Relaxed structures: Fm-3m TiN(100) on I41/amd ZrSiO4(110)

6 cells of TiN(100) on 2 of ZrSiO4(110), with [011] along [001]; the film is strained by +4.0% and +0.1% in the plane and −0.6% along its normal. The learned potential PET-MAD placed the film on the substrate, for up to three pairs of terminations. DFT then relaxed up to 6 Å on each side of the interface, with the rest of the substrate held and the rest of the film rigid, and the same atoms of each slab alone.

The strained slab of Fm-3m TiN(100) alone (36 N and 36 Ti atoms), relaxed in r2SCAN+rVV10:
72
Lattice="3.233 5.0422 0 -7.8639 5.0422 0 0 0 24" pbc="T T F"
N 1.614 2.52 6.734
N -1.007 4.201 6.734
N 3.231 5.041 6.734
N -3.628 5.882 6.734
N 0.61 6.722 6.734
N -2.012 8.403 6.734
Ti -0.505 2.1 6.889
Ti -3.125 3.78 6.889
Ti 1.112 4.621 6.889
Ti -5.747 5.461 6.889
Ti -1.51 6.302 6.889
Ti -4.131 7.983 6.889
N -0.504 2.1 8.849
N -3.126 3.781 8.849
N 1.112 4.621 8.849
N -5.747 5.462 8.849
N -1.509 6.302 8.849
N -4.131 7.983 8.848
Ti 1.614 2.52 8.878
Ti -1.007 4.201 8.878
Ti 3.231 5.042 8.878
Ti -3.629 5.882 8.878
Ti 0.61 6.722 8.878
Ti -2.011 8.403 8.878
Ti -0.504 2.1 10.938
Ti -3.125 3.781 10.938
Ti 1.112 4.621 10.938
Ti -5.747 5.461 10.938
Ti -1.509 6.302 10.938
Ti -4.13 7.983 10.938
N 1.615 2.52 10.977
N -1.006 4.201 10.977
N 3.231 5.041 10.977
N -3.628 5.882 10.977
N 0.61 6.722 10.977
N -2.011 8.402 10.977
N -0.502 2.099 13.036
N -3.124 3.78 13.036
N 1.114 4.62 13.036
N -5.745 5.461 13.036
N -1.507 6.301 13.036
N -4.129 7.982 13.036
Ti 1.613 2.521 13.061
Ti -1.008 4.202 13.061
Ti 3.23 5.042 13.061
Ti -3.629 5.883 13.061
Ti 0.609 6.723 13.061
Ti -2.013 8.404 13.061
Ti -0.504 2.099 15.13
Ti -3.126 3.78 15.13
N -1.005 4.199 15.149
Ti 1.112 4.62 15.13
Ti -5.747 5.461 15.13
N -3.626 5.88 15.149
Ti -1.509 6.301 15.13
N 0.611 6.721 15.149
N -6.247 7.561 15.149
Ti -4.13 7.982 15.13
N -2.01 8.401 15.149
N -4.631 10.082 15.149
Ti -1.005 4.2 17.11
Ti -3.626 5.88 17.11
Ti 0.612 6.721 17.11
Ti -6.247 7.561 17.11
Ti -2.01 8.401 17.11
Ti -4.631 10.082 17.11
N -0.502 2.1 17.27
N -3.123 3.781 17.27
N 1.115 4.621 17.27
N -5.744 5.462 17.27
N -1.506 6.302 17.27
N -4.128 7.983 17.27
